Relaxed point defects in SrTa2O6 (Pnma)

Each is one defect in a periodic cell, named by the atoms that it adds and removes. Nearby atoms may have rearranged, and its site needn't be the most stable one. Unless it was free, the lattice is the bulk crystal's, which may come from another functional.

O in place of one Ta atom (O49Sr8Ta15, charge +1, atomic moments summing to 3.4 μB), loosely relaxed in r2SCAN:
72
Lattice="0 7.6388 -5.6248 0 7.6388 5.6248 11.0448 0 0" pbc="T T T"
Ta 3.997 7.744 -5.378
O 8.726 7.271 -4.845
O 5.775 7.364 -4.415
O 0.306 7.383 -4.025
O 3.227 7.182 -3.595
O 9.669 9.551 -3.579
O 1.517 9.387 -3.204
Ta 9.504 7.663 -3.007
Sr 5.944 9.546 -2.993
Ta 9.425 11.365 -2.861
Ta 1.564 3.868 -2.63
Sr 5.161 5.709 -2.621
O 9.447 5.721 -2.646
Ta 1.641 7.512 -2.584
O 7.747 11.099 -2.078
O 7.889 3.426 -1.974
O 1.433 5.677 -1.965
O 7.896 7.999 -2.025
O 10.79 3.54 -1.588
O 10.811 7.842 -1.582
O 10.472 11.173 -1.402
O 5.234 3.516 -1.301
O 5.283 7.855 -1.23
O 5.209 11.201 -1.214
O 2.381 3.345 -0.869
O 2.433 8.041 -0.854
O 6.975 5.703 -0.751
O 6.948 13.374 -0.773
O 2.286 11.014 -0.631
O 3.83 13.402 -0.292
Ta 7.169 3.839 -0.155
O 3.871 5.684 -0.172
Sr 10.546 5.73 -0.243
Ta 7.124 7.599 -0.218
Ta 7.032 11.492 -0.173
Sr 10.623 13.312 -0.2
Ta 3.985 3.767 0.06
Sr 0.444 9.573 0.1
Sr 0.401 1.903 0.176
O 7.125 1.9 0.213
Ta 3.998 7.663 0.215
O 7.13 9.533 0.162
Ta 3.82 11.35 0.185
O 8.759 4.154 0.771
O 8.722 7.271 0.782
O 4.12 9.5 0.818
O 8.635 11.823 0.835
O 4.066 1.939 0.855
O 5.71 4.064 1.197
O 5.799 7.347 1.221
O 5.804 11.724 1.255
O 0.524 4.138 1.517
O 0.336 7.297 1.593
O 0.246 11.708 1.593
O 2.775 4.214 1.979
O 3.182 7.185 2.012
O 9.646 9.521 2.046
O 3.156 11.876 2.02
O 1.524 4.459 2.395
O 1.672 9.543 2.542
Ta 9.508 7.635 2.593
Sr 6.02 9.528 2.576
Ta 9.463 11.401 2.598
O 9.491 5.709 2.943
Sr 5.077 5.717 3.046
Ta 1.623 7.719 2.964
O 7.929 7.994 3.615
O 10.858 7.846 4.013
O 1.898 6.109 4.324
O 5.271 7.927 4.411
O 2.397 8.164 4.831
Ta 7.138 7.604 5.411

O in place of one Ta atom (O49Sr8Ta15, charge -1), loosely relaxed in r2SCAN:
72
Lattice="0 7.6388 -5.6248 0 7.6388 5.6248 11.0448 0 0" pbc="T T T"
Ta 3.955 7.621 -5.393
O 8.704 7.254 -4.854
O 5.804 7.378 -4.392
O 0.245 7.303 -4.05
O 3.228 7.18 -3.602
O 9.677 9.562 -3.601
O 1.676 9.418 -3.19
Ta 9.521 7.65 -3.051
Sr 5.924 9.537 -3.01
Ta 9.443 11.375 -2.859
Ta 1.569 3.928 -2.59
Sr 5.127 5.71 -2.619
O 9.411 5.723 -2.594
Ta 1.612 7.719 -2.648
O 7.752 11.094 -2.094
O 7.887 3.422 -1.967
O 1.429 5.69 -1.98
O 7.904 8.002 -2.042
O 10.775 3.545 -1.556
O 10.809 7.902 -1.605
O 10.45 11.131 -1.38
O 5.235 3.502 -1.298
O 5.292 7.866 -1.241
O 5.22 11.188 -1.211
O 2.369 3.371 -0.824
O 6.968 5.698 -0.763
O 2.409 8.005 -0.803
O 6.949 13.366 -0.786
O 2.277 11.066 -0.519
Sr 10.62 5.77 -0.255
Ta 7.184 3.842 -0.159
O 3.944 5.685 -0.175
Ta 7.132 7.598 -0.23
Ta 7.047 11.488 -0.175
Sr 10.688 13.307 -0.247
O 3.944 13.37 -0.179
Ta 4.003 3.737 0.08
Sr 0.503 1.902 0.243
O 7.142 1.907 0.213
Ta 3.988 7.667 0.199
O 7.162 9.534 0.152
Sr 0.463 9.583 0.156
Ta 3.854 11.397 0.223
O 4.068 1.919 0.804
O 8.776 4.179 0.765
O 8.722 7.26 0.773
O 4.163 9.5 0.805
O 8.645 11.845 0.833
O 5.73 4.062 1.211
O 5.832 7.342 1.221
O 5.854 11.702 1.283
O 0.288 7.372 1.563
O 0.229 11.72 1.616
O 0.518 4.261 1.653
O 2.78 4.453 1.944
O 3.193 7.236 2.007
O 9.597 9.538 2.045
O 3.202 11.843 2.079
O 1.597 4.314 2.578
Ta 9.498 7.65 2.607
Sr 6.019 9.513 2.57
O 1.629 9.555 2.6
Ta 9.478 11.421 2.61
O 9.456 5.717 2.968
Ta 1.604 7.685 2.964
Sr 5.054 5.717 3.064
O 1.459 5.775 3.631
O 7.901 8.003 3.606
O 10.808 7.896 4.025
O 5.272 7.907 4.408
O 2.358 7.956 4.823
Ta 7.104 7.598 5.413

O in place of one Ta atom (O49Sr8Ta15, charge -3), loosely relaxed in r2SCAN:
72
Lattice="0 7.6388 -5.6248 0 7.6388 5.6248 11.0448 0 0" pbc="T T T"
Ta 3.951 7.655 -5.451
O 8.707 7.268 -4.855
O 5.809 7.398 -4.401
O 0.295 7.416 -4.051
O 3.209 7.214 -3.624
O 9.566 9.549 -3.603
O 1.925 9.514 -3.193
Ta 9.487 7.712 -3.05
Sr 5.892 9.608 -3.029
Ta 1.568 3.783 -2.632
Sr 5.123 5.733 -2.635
O 9.429 5.767 -2.61
Ta 1.614 7.572 -2.605
O 7.747 11.118 -2.078
O 7.88 3.471 -2.015
O 1.45 5.787 -2.034
O 7.885 8.014 -2.031
O 10.776 3.594 -1.599
O 10.831 7.961 -1.63
O 10.461 11.138 -1.383
O 5.196 3.56 -1.267
O 5.25 7.897 -1.217
O 5.236 11.172 -1.166
O 2.299 3.472 -0.775
O 6.917 5.745 -0.833
O 2.4 8.037 -0.798
O 6.94 13.392 -0.78
O 2.293 11.022 -0.402
Ta 7.096 11.477 -0.278
Sr 10.709 13.321 -0.269
Ta 7.085 3.871 -0.198
Sr 10.568 5.745 -0.224
Ta 7.102 7.61 -0.219
O 3.916 13.369 -0.205
O 3.848 5.707 -0.094
O 7.115 1.925 0.166
Ta 3.937 3.773 0.164
O 7.162 9.531 0.185
Sr 0.441 9.596 0.171
Sr 0.447 2.018 0.272
Ta 3.96 7.702 0.257
Ta 3.891 11.433 0.263
O 4.154 1.873 0.656
O 8.517 4.3 0.84
O 8.689 7.271 0.784
O 8.659 11.877 0.807
O 4.173 9.514 0.864
O 5.73 4.11 1.2
O 5.81 7.338 1.233
O 5.856 11.719 1.26
O 11.001 4.115 1.443
O 0.241 7.393 1.584
O 0.248 11.777 1.601
O 3.188 7.242 2.04
O 9.593 9.588 2.027
O 3.222 11.892 2.131
O 3.501 3.751 2.211
O 2.093 3.33 2.354
Ta 9.625 3.832 2.645
Ta 9.505 7.684 2.62
O 1.631 9.599 2.594
Sr 6.023 9.564 2.584
Ta 9.453 11.466 2.574
Sr 5.038 5.68 3.059
O 9.409 5.8 3.067
Ta 1.561 7.481 3.062
O 7.884 8.066 3.602
O 1.424 5.827 3.695
O 10.778 7.989 4.051
O 5.277 7.868 4.36
O 2.377 8.09 4.831
Ta 7.104 7.613 5.401

O in place of one Ta atom (O49Sr8Ta15, charge -5), loosely relaxed in r2SCAN:
72
Lattice="0 7.6388 -5.6248 0 7.6388 5.6248 11.0448 0 0" pbc="T T T"
Ta 3.928 7.715 -5.414
O 8.663 7.233 -4.859
O 5.788 7.432 -4.39
O 0.199 7.275 -4.057
O 3.2 7.2 -3.62
O 9.558 9.504 -3.606
O 1.596 9.376 -3.168
Ta 9.481 7.646 -3.056
Sr 5.802 9.69 -3.023
Ta 1.564 3.841 -2.65
Sr 5.12 5.746 -2.646
O 9.352 5.714 -2.58
Ta 1.571 7.669 -2.642
O 3.809 11.297 -2.632
O 7.746 11.127 -2.073
O 7.859 3.411 -2.031
O 1.375 5.676 -2.025
O 7.872 8.009 -2.032
O 10.734 3.529 -1.593
O 10.76 7.88 -1.601
O 10.432 11.098 -1.381
O 5.238 3.539 -1.301
O 5.268 7.951 -1.236
O 5.322 11.079 -1.028
O 2.283 3.424 -0.83
O 6.93 5.747 -0.85
O 2.36 8.03 -0.8
O 6.917 13.392 -0.767
O 3.878 5.766 -0.329
O 2.193 11.077 -0.263
Ta 7.106 11.48 -0.255
Sr 10.705 13.279 -0.286
Ta 7.061 3.871 -0.227
Sr 10.577 5.688 -0.235
Ta 7.103 7.625 -0.238
O 3.933 13.392 -0.184
Ta 3.885 3.859 0.109
O 7.116 1.918 0.171
Ta 3.948 7.716 0.211
O 7.217 9.52 0.232
Sr 0.413 9.561 0.172
Ta 3.857 11.466 0.237
Sr 0.484 1.988 0.308
O 4.106 1.934 0.702
O 8.531 4.258 0.814
O 8.674 7.23 0.781
O 4.141 9.522 0.835
O 8.679 11.875 0.814
O 5.724 4.146 1.144
O 5.784 7.337 1.202
O 5.879 11.74 1.297
O 0.004 4.083 1.469
O 0.222 7.36 1.576
O 0.2 11.74 1.597
O 3.131 4.183 1.832
O 3.167 7.23 1.981
O 9.57 9.542 2.006
O 3.25 11.87 2.128
Ta 9.637 3.779 2.622
Ta 9.485 7.646 2.618
O 1.59 9.575 2.595
Sr 5.983 9.57 2.567
Ta 9.447 11.419 2.588
Sr 5.033 5.681 3.042
Ta 1.557 7.511 3.034
O 9.404 5.761 3.052
O 7.857 8.037 3.59
O 1.421 5.871 3.727
O 10.746 7.972 4.044
O 5.25 7.9 4.378
O 2.379 8.102 4.825
Ta 7.075 7.627 5.405

O in place of one Ta atom (O49Sr8Ta15, charge -7), loosely relaxed in r2SCAN:
72
Lattice="0 7.6388 -5.6248 0 7.6388 5.6248 11.0448 0 0" pbc="T T T"
Ta 3.98 7.695 -5.434
O 8.667 7.152 -4.869
O 5.816 7.348 -4.44
O 0.254 7.252 -4.121
O 3.291 7.151 -3.644
O 9.618 9.449 -3.59
O 1.779 9.32 -3.316
Ta 9.55 7.611 -3.117
Sr 5.881 9.566 -3.077
Ta 9.697 11.389 -2.857
Ta 1.627 7.646 -2.694
Sr 5.298 5.716 -2.601
O 9.423 5.703 -2.489
O 7.684 10.891 -2.314
O 1.474 5.652 -2.203
O 7.915 7.932 -2.091
O 8.023 3.249 -1.784
O 11 10.876 -1.657
O 10.893 3.521 -1.604
O 10.866 7.856 -1.649
O 5.382 3.557 -1.259
O 5.346 7.926 -1.302
O 5.147 11.191 -1.28
O 2.403 3.465 -0.955
O 2.429 8.057 -0.865
O 9.09 12.065 -0.859
O 6.801 13.402 -0.905
O 7.023 5.728 -0.774
Ta 7.324 11.54 -0.466
O 3.998 5.799 -0.356
Sr 0.08 13.172 -0.363
Ta 7.192 7.64 -0.271
O 3.912 13.399 -0.259
Sr 10.667 5.632 -0.216
Ta 7.115 3.836 -0.131
Ta 4.031 7.687 0.13
O 7.217 9.553 0.068
Ta 3.889 3.837 0.178
Sr 0.486 9.548 0.185
O 7.136 1.839 0.256
Sr 0.552 2.044 0.254
Ta 4.07 11.511 0.325
O 2.153 11.362 0.444
O 4.144 1.906 0.704
O 8.78 7.31 0.717
O 4.205 9.551 0.697
O 8.578 4.23 0.902
O 5.817 11.765 1.143
O 5.763 4.092 1.235
O 5.861 7.397 1.174
O 8.218 11.732 1.299
O 11.028 4.03 1.441
O 0.345 7.391 1.512
O 0.065 11.741 1.574
O 3.232 4.303 1.784
O 3.26 7.33 1.915
O 9.657 9.529 1.995
O 3.574 11.838 2.322
O 1.671 9.57 2.549
Sr 6.122 9.672 2.524
Ta 9.578 7.654 2.585
Ta 9.478 11.418 2.674
Ta 1.706 11.487 2.714
O 9.589 5.796 2.83
Sr 4.884 5.659 2.975
Ta 1.647 7.545 2.977
O 1.682 5.85 3.567
O 7.947 8.018 3.575
O 10.873 7.914 4.011
O 5.288 7.942 4.34
O 2.424 8.091 4.8
Ta 7.11 7.592 5.357

O in place of one Ta atom (O49Sr8Ta15, charge +2, atomic moments summing to 2.5 μB), loosely relaxed in r2SCAN:
72
Lattice="0 7.6388 -5.6248 0 7.6388 5.6248 11.0448 0 0" pbc="T T T"
Ta 4 7.669 -5.362
O 8.711 7.3 -4.812
O 5.78 7.364 -4.401
O 0.3 7.376 -4.021
O 3.244 7.179 -3.574
O 9.669 9.554 -3.568
O 1.431 9.325 -3.259
Ta 9.491 7.679 -2.981
Sr 5.936 9.552 -3.011
Ta 9.495 11.369 -2.866
Ta 1.582 3.895 -2.633
Sr 5.2 5.722 -2.595
O 9.436 5.726 -2.645
Ta 1.64 7.524 -2.574
O 7.809 11.077 -2.054
O 7.89 3.437 -1.955
O 1.425 5.689 -1.959
O 7.879 8.02 -2.017
O 10.802 3.554 -1.577
O 10.804 7.843 -1.566
O 10.54 11.216 -1.396
O 5.243 3.517 -1.3
O 5.283 7.876 -1.237
O 5.274 11.225 -1.213
O 2.371 3.351 -0.866
O 2.41 8.079 -0.847
O 6.967 5.713 -0.718
O 7.003 13.369 -0.746
O 2.388 10.909 -0.635
O 3.832 13.364 -0.26
O 3.897 5.703 -0.214
Sr 10.577 5.73 -0.237
Ta 7.109 7.612 -0.216
Ta 7.109 11.474 -0.214
Ta 7.179 3.845 -0.137
Sr 10.48 13.331 -0.128
Ta 3.987 3.757 0.048
Sr 0.384 1.893 0.143
Sr 0.386 9.583 0.12
O 7.121 1.908 0.223
Ta 3.984 7.648 0.181
O 7.144 9.538 0.189
Ta 4.011 11.471 0.263
O 4.067 9.55 0.743
O 4.019 1.913 0.798
O 8.772 4.159 0.784
O 8.716 7.271 0.774
O 8.657 11.789 0.85
O 5.697 4.057 1.203
O 5.775 7.393 1.219
O 5.805 11.71 1.247
O 0.502 4.159 1.584
O 0.313 7.328 1.554
O 0.254 11.728 1.599
O 2.754 4.385 1.89
O 3.195 7.187 1.999
O 9.652 9.519 2.093
O 3.204 11.895 2.055
O 1.598 4.066 2.442
O 1.659 9.583 2.525
Ta 9.471 7.621 2.563
Sr 6.015 9.53 2.594
Ta 9.475 11.409 2.639
O 9.47 5.713 2.941
Ta 1.621 7.749 2.882
Sr 5.124 5.738 3.047
O 7.925 7.995 3.619
O 10.865 7.831 3.998
O 1.515 6.131 4.156
O 5.286 7.893 4.423
O 2.398 8.054 4.781
Ta 7.132 7.615 5.42

O in place of one Ta atom (O49Sr8Ta15, charge -2, atomic moments summing to 0.9 μB), loosely relaxed in r2SCAN:
72
Lattice="0 7.6388 -5.6248 0 7.6388 5.6248 11.0448 0 0" pbc="T T T"
Ta 3.954 7.709 -5.443
O 8.719 7.272 -4.86
O 5.813 7.43 -4.401
O 0.332 7.454 -4.039
O 3.179 7.297 -3.592
O 9.561 9.542 -3.597
O 1.806 9.673 -3.274
Ta 9.49 7.704 -3.053
Sr 6.001 9.589 -3.022
O 2.736 10.539 -2.767
Ta 1.569 3.72 -2.663
Sr 5.146 5.753 -2.665
O 9.448 5.762 -2.629
Ta 1.591 7.449 -2.539
O 7.752 11.142 -2.077
O 7.879 3.483 -2.005
O 1.432 5.716 -1.98
O 7.893 7.996 -2.035
O 10.772 3.569 -1.614
O 10.843 7.936 -1.618
O 10.475 11.125 -1.365
O 5.196 3.549 -1.327
O 5.251 7.888 -1.231
O 5.174 11.211 -1.226
O 2.316 3.408 -0.827
O 6.904 5.742 -0.822
O 2.415 8.096 -0.848
O 6.908 13.412 -0.789
O 2.26 11.089 -0.342
Ta 7.088 11.498 -0.297
Sr 10.719 13.309 -0.26
Ta 7.1 3.879 -0.19
Sr 10.54 5.706 -0.196
Ta 7.101 7.613 -0.225
O 3.911 13.425 -0.151
O 3.829 5.701 -0.102
Ta 3.958 3.773 0.073
O 7.131 9.538 0.14
O 7.123 1.936 0.166
Sr 0.383 1.998 0.203
Sr 0.421 9.577 0.185
Ta 3.975 7.727 0.252
Ta 3.893 11.472 0.272
O 4.122 1.942 0.776
O 8.555 4.289 0.824
O 8.679 7.272 0.782
O 4.164 9.53 0.837
O 8.636 11.876 0.798
O 5.689 4.097 1.185
O 5.795 7.352 1.225
O 5.84 11.724 1.234
O 0.031 4.074 1.49
O 0.238 7.365 1.58
O 0.235 11.765 1.6
O 2.965 3.981 2.045
O 3.187 7.236 2.014
O 9.581 9.578 2.022
O 3.218 11.906 2.145
O 1.629 9.564 2.534
Ta 9.501 7.669 2.616
Sr 6.048 9.571 2.553
Ta 9.449 11.458 2.563
Ta 9.664 3.82 2.659
Sr 5.026 5.715 3.048
O 9.426 5.787 3.054
Ta 1.565 7.457 3.055
O 7.884 8.06 3.603
O 1.458 5.81 3.706
O 10.788 7.961 4.039
O 5.262 7.929 4.374
O 2.397 8.12 4.814
Ta 7.11 7.623 5.4

O in place of one Ta atom (O49Sr8Ta15, charge -4, atomic moments summing to 0.9 μB), loosely relaxed in r2SCAN:
72
Lattice="0 7.6388 -5.6248 0 7.6388 5.6248 11.0448 0 0" pbc="T T T"
Ta 3.946 7.677 -5.389
O 8.697 7.233 -4.85
O 5.816 7.396 -4.37
O 0.218 7.288 -4.04
O 3.2 7.158 -3.613
O 9.551 9.501 -3.585
O 1.65 9.36 -3.126
Ta 9.499 7.646 -3.04
Sr 6.006 9.582 -3.005
Ta 1.59 3.818 -2.601
Sr 5.068 5.699 -2.61
O 9.37 5.709 -2.584
Ta 1.584 7.637 -2.621
O 7.749 11.139 -2.067
O 7.861 3.421 -2.033
O 1.41 5.664 -1.987
O 7.87 7.991 -2.03
O 10.751 3.518 -1.582
O 10.778 7.882 -1.587
O 10.457 11.109 -1.377
O 5.186 3.538 -1.221
O 5.241 7.884 -1.223
O 5.24 11.196 -1.219
O 2.403 3.376 -0.862
O 6.899 5.736 -0.835
O 2.372 7.981 -0.764
O 6.944 13.4 -0.753
O 2.306 11.05 -0.513
Ta 7.102 11.48 -0.263
Sr 10.679 13.288 -0.269
Ta 7.093 3.865 -0.225
Sr 10.575 5.705 -0.237
Ta 7.106 7.602 -0.231
O 3.939 13.409 -0.215
O 3.875 5.705 -0.095
O 7.149 1.915 0.191
O 7.146 9.529 0.161
Sr 0.472 9.585 0.168
Ta 3.883 11.454 0.201
Sr 0.497 1.97 0.312
Ta 3.935 3.784 0.258
Ta 3.951 7.699 0.255
O 8.535 4.285 0.813
O 8.675 7.244 0.78
O 4.161 9.528 0.81
O 8.652 11.857 0.81
O 4.113 1.914 0.864
O 5.785 4.092 1.209
O 5.815 7.365 1.235
O 5.844 11.723 1.245
O 10.995 4.065 1.448
O 0.239 7.364 1.594
O 0.215 11.733 1.601
O 2.302 4.013 1.792
O 9.571 9.543 1.999
O 3.216 7.252 2.057
O 3.203 11.863 2.055
O 3.543 4.182 2.282
Ta 9.632 3.786 2.644
Ta 9.504 7.658 2.627
O 1.6 9.579 2.573
Sr 5.985 9.585 2.579
Ta 9.48 11.417 2.583
Sr 5.234 5.79 3.076
O 9.413 5.772 3.054
Ta 1.575 7.526 3.063
O 7.86 8.027 3.597
O 1.423 5.883 3.737
O 10.755 7.98 4.062
O 5.274 7.943 4.418
O 2.405 8.122 4.861
Ta 7.108 7.63 5.427

O in place of one Ta atom (O49Sr8Ta15, charge -6, atomic moments summing to 0.9 μB), loosely relaxed in r2SCAN:
72
Lattice="0 7.6388 -5.6248 0 7.6388 5.6248 11.0448 0 0" pbc="T T T"
Ta 3.993 7.678 -5.44
O 8.748 7.237 -4.865
O 5.864 7.36 -4.42
O 0.262 7.285 -4.079
O 3.273 7.151 -3.642
O 9.571 9.514 -3.54
O 1.759 9.358 -3.248
Ta 9.548 7.633 -3.057
Sr 5.936 9.562 -3.069
Sr 5.188 5.654 -2.656
Ta 1.651 7.665 -2.674
Ta 1.634 3.844 -2.6
O 9.469 5.746 -2.485
O 7.523 11.25 -2.405
O 7.906 7.974 -2.076
O 7.971 3.347 -1.969
O 1.45 5.696 -2.031
O 0.128 11.285 -1.91
O 10.829 3.547 -1.575
O 10.854 7.927 -1.625
O 5.336 3.536 -1.281
O 5.321 7.898 -1.275
O 5.285 11.146 -1.235
O 7.009 5.719 -0.859
O 9.297 11.071 -0.907
O 2.361 3.435 -0.793
O 2.426 8.034 -0.83
O 7.037 13.371 -0.813
O 2.376 11.006 -0.37
Ta 7.316 11.428 -0.413
O 3.968 5.754 -0.326
Ta 7.148 7.575 -0.266
Sr 10.73 13.265 -0.332
Ta 7.109 3.817 -0.234
Sr 10.653 5.7 -0.209
O 3.986 13.379 -0.216
O 7.2 9.511 0.096
Sr 0.421 9.679 0.066
O 7.188 1.875 0.208
Ta 4.003 7.671 0.176
Ta 4.014 11.425 0.225
Sr 0.503 2.018 0.319
Ta 3.927 3.847 0.299
O 4.193 1.89 0.746
O 8.591 4.251 0.813
O 8.736 7.271 0.753
O 4.252 9.484 0.807
O 8.475 12.039 1.099
O 5.8 4.104 1.16
O 5.862 7.311 1.188
O 5.924 11.672 1.167
O 11.022 4.074 1.45
O 0.288 7.402 1.554
O 0.253 11.759 1.586
O 3.345 4.3 1.928
O 3.227 7.244 1.963
O 9.617 9.583 1.969
O 3.297 11.841 2.118
Sr 6.065 9.593 2.536
Ta 9.551 7.688 2.595
O 1.648 9.594 2.579
Ta 9.5 11.456 2.589
Ta 9.545 3.785 2.675
Sr 5.102 5.624 3.019
O 9.442 5.803 3.032
Ta 1.631 7.561 3.007
O 7.925 8.062 3.577
O 1.503 5.955 3.777
O 10.798 8.007 4.025
O 5.331 7.877 4.359
O 2.469 8.152 4.804
Ta 7.145 7.586 5.381

Sr in place of one O atom (O47Sr9Ta16, charge +2), loosely relaxed in r2SCAN:
72
Lattice="0 7.6388 -5.6248 0 7.6388 5.6248 11.0448 0 0" pbc="T T T"
Ta 3.939 7.683 -5.452
O 8.646 7.277 -4.838
O 5.802 7.421 -4.421
O 0.248 7.422 -4.083
O 3.108 7.359 -3.586
O 9.466 9.548 -3.576
Sr 6.593 9.549 -3.235
Ta 9.455 7.638 -3.041
O 9.455 5.725 -2.667
Ta 1.541 3.807 -2.602
Sr 5.097 5.768 -2.609
Ta 1.455 7.433 -2.596
Ta 1.453 11.666 -2.593
Sr 3.733 9.551 -2.385
O 7.852 3.48 -2.093
O 7.913 7.953 -1.977
O 7.913 11.143 -1.977
O 1.409 5.667 -1.902
O 10.761 3.533 -1.61
O 10.785 7.892 -1.606
O 10.786 11.206 -1.606
O 5.232 3.571 -1.257
O 5.24 7.932 -1.222
O 5.244 11.162 -1.223
O 2.424 7.999 -0.86
O 2.425 11.1 -0.859
O 2.358 3.388 -0.795
O 6.925 5.745 -0.799
O 6.925 13.353 -0.799
Ta 7.072 3.876 -0.282
Sr 10.521 5.713 -0.211
Ta 7.079 7.616 -0.183
Ta 7.075 11.485 -0.187
Sr 10.522 13.385 -0.21
O 3.89 5.707 -0.143
O 3.892 13.39 -0.146
O 7.168 1.91 0.023
Sr 0.372 1.909 0.168
Ta 3.936 3.776 0.175
Sr 0.474 9.549 0.152
O 7.13 9.549 0.193
Ta 3.943 7.623 0.283
Ta 3.943 11.476 0.286
O 4.127 1.909 0.816
O 8.642 4.183 0.789
O 8.679 7.248 0.772
O 4.037 9.549 0.769
O 8.676 11.848 0.772
O 5.8 4.037 1.205
O 5.763 7.364 1.24
O 5.762 11.733 1.241
O 0.247 4.039 1.543
O 0.271 7.36 1.568
O 0.269 11.737 1.567
O 3.107 4.093 2.04
O 9.622 9.549 1.982
O 3.148 7.217 2.057
O 3.145 11.88 2.054
Ta 9.454 3.82 2.582
Ta 9.469 7.686 2.566
O 1.622 9.55 2.602
Sr 5.944 9.549 2.604
Ta 9.466 11.411 2.565
Sr 5.096 5.691 3.016
O 9.456 5.732 2.96
Ta 1.546 7.654 3.022
O 7.854 7.977 3.531
O 1.41 5.793 3.721
O 10.762 7.926 4.015
O 5.233 7.888 4.366
O 2.359 8.072 4.831
Ta 7.075 7.585 5.344

Sr in place of one O atom (O47Sr9Ta16, charge +4), loosely relaxed in r2SCAN:
72
Lattice="0 7.6388 -5.6248 0 7.6388 5.6248 11.0448 0 0" pbc="T T T"
O 8.528 7.287 -4.752
O 5.608 7.673 -4.448
O 0.192 7.366 -4.08
O 3.119 7.438 -3.724
O 9.438 9.548 -3.491
Sr 6.843 9.549 -3.202
Ta 9.489 7.595 -3.029
O 1.555 9.549 -3.032
Sr 5.183 5.83 -2.655
Ta 1.55 3.814 -2.636
O 9.459 5.707 -2.605
Ta 1.462 7.547 -2.611
Sr 3.943 9.548 -2.561
Ta 1.462 11.548 -2.611
O 7.845 3.5 -2.06
O 1.469 5.723 -2.043
O 7.951 7.878 -1.91
O 7.949 11.219 -1.909
O 10.81 3.555 -1.603
O 10.824 7.884 -1.584
O 10.823 11.213 -1.584
O 5.189 3.574 -1.288
O 5.288 7.992 -1.206
O 5.288 11.106 -1.206
O 2.502 8.101 -0.938
O 2.503 10.996 -0.939
O 2.372 3.347 -0.808
O 6.84 5.728 -0.701
O 6.841 13.37 -0.7
O 3.848 5.81 -0.359
O 3.848 13.287 -0.359
Ta 7.043 3.848 -0.301
Sr 10.562 5.727 -0.228
Sr 10.562 13.37 -0.228
Ta 7.107 7.62 -0.148
Ta 7.107 11.478 -0.148
O 7.176 1.91 -0.011
Ta 3.891 4.045 0.065
Ta 3.891 15.052 0.066
Sr 0.363 1.91 0.21
Sr 0.418 9.548 0.189
Ta 3.969 7.72 0.279
O 7.156 9.549 0.256
Ta 3.969 11.378 0.279
O 8.691 7.222 0.816
O 8.69 11.877 0.817
O 8.524 4.172 0.875
O 4.052 9.549 0.862
O 5.606 3.785 1.177
O 5.731 7.353 1.242
O 5.731 11.745 1.242
O 0.191 4.091 1.545
O 0.263 7.384 1.566
O 0.263 11.712 1.565
O 3.118 4.02 1.9
O 3.132 7.177 1.971
O 9.599 9.549 2.033
O 3.131 11.922 1.97
O 1.666 9.548 2.547
Ta 9.487 3.862 2.596
Ta 9.482 7.682 2.593
Sr 5.975 9.549 2.628
Ta 9.482 11.414 2.592
Sr 5.186 5.629 2.969
O 9.459 5.751 3.019
Ta 1.55 7.643 2.99
O 1.468 5.735 3.582
O 7.844 7.957 3.564
O 10.809 7.905 4.022
O 5.189 7.883 4.336
O 2.371 8.109 4.819
Ta 7.044 7.611 5.325

Sr in place of one O atom (O47Sr9Ta16, charge -2), loosely relaxed in r2SCAN:
72
Lattice="0 7.6388 -5.6248 0 7.6388 5.6248 11.0448 0 0" pbc="T T T"
O 8.617 7.241 -4.83
O 5.798 7.507 -4.419
O 0.201 7.364 -4.102
O 3.14 7.483 -3.565
O 9.497 9.548 -3.57
Sr 6.617 9.543 -3.254
Ta 9.461 7.611 -3.099
O 1.43 9.548 -2.925
O 9.437 5.705 -2.637
Sr 4.997 5.77 -2.577
Ta 1.475 7.528 -2.601
Ta 1.476 11.567 -2.606
Ta 1.561 3.761 -2.535
Sr 3.795 9.548 -2.205
O 7.885 3.451 -2.117
O 1.376 5.695 -2.086
O 7.942 7.953 -1.983
O 7.937 11.148 -1.987
O 10.771 3.507 -1.601
O 10.751 7.862 -1.595
O 10.751 11.236 -1.599
O 5.305 3.501 -1.276
O 5.31 7.903 -1.25
O 5.308 11.197 -1.249
O 2.334 3.401 -0.832
O 6.948 5.735 -0.812
O 2.381 7.99 -0.845
O 2.381 11.111 -0.847
O 6.949 13.363 -0.811
Ta 7.012 3.842 -0.331
Sr 10.537 13.375 -0.251
Sr 10.537 5.721 -0.25
O 3.913 5.759 -0.233
Ta 7.06 7.608 -0.226
Ta 7.058 11.489 -0.227
O 3.915 13.342 -0.231
O 7.295 1.91 0.052
Sr 0.471 9.548 0.155
O 7.155 9.55 0.184
Ta 3.984 0.551 0.284
Sr 0.484 1.91 0.251
Ta 3.986 3.265 0.283
Ta 3.934 7.517 0.3
Ta 3.934 11.582 0.298
O 4.094 9.551 0.612
O 8.628 4.215 0.786
O 8.676 7.238 0.76
O 8.675 11.862 0.76
O 5.804 3.949 1.209
O 5.782 7.342 1.24
O 5.782 11.756 1.241
O 0.203 4.097 1.521
O 0.241 7.367 1.562
O 0.24 11.728 1.559
O 9.621 9.548 1.944
O 3.142 3.972 2.056
O 3.171 7.264 2.08
O 3.169 11.841 2.078
O 1.623 9.548 2.42
Ta 9.46 3.843 2.526
Ta 9.495 7.68 2.526
Sr 5.898 9.55 2.53
Ta 9.495 11.416 2.524
Sr 4.998 5.687 3.045
O 9.435 5.752 2.986
Ta 1.56 7.695 3.094
O 1.381 5.761 3.535
O 7.885 8.005 3.508
O 10.77 7.951 4.025
O 5.301 7.955 4.344
O 2.324 8.053 4.802
Ta 7.006 7.618 5.291
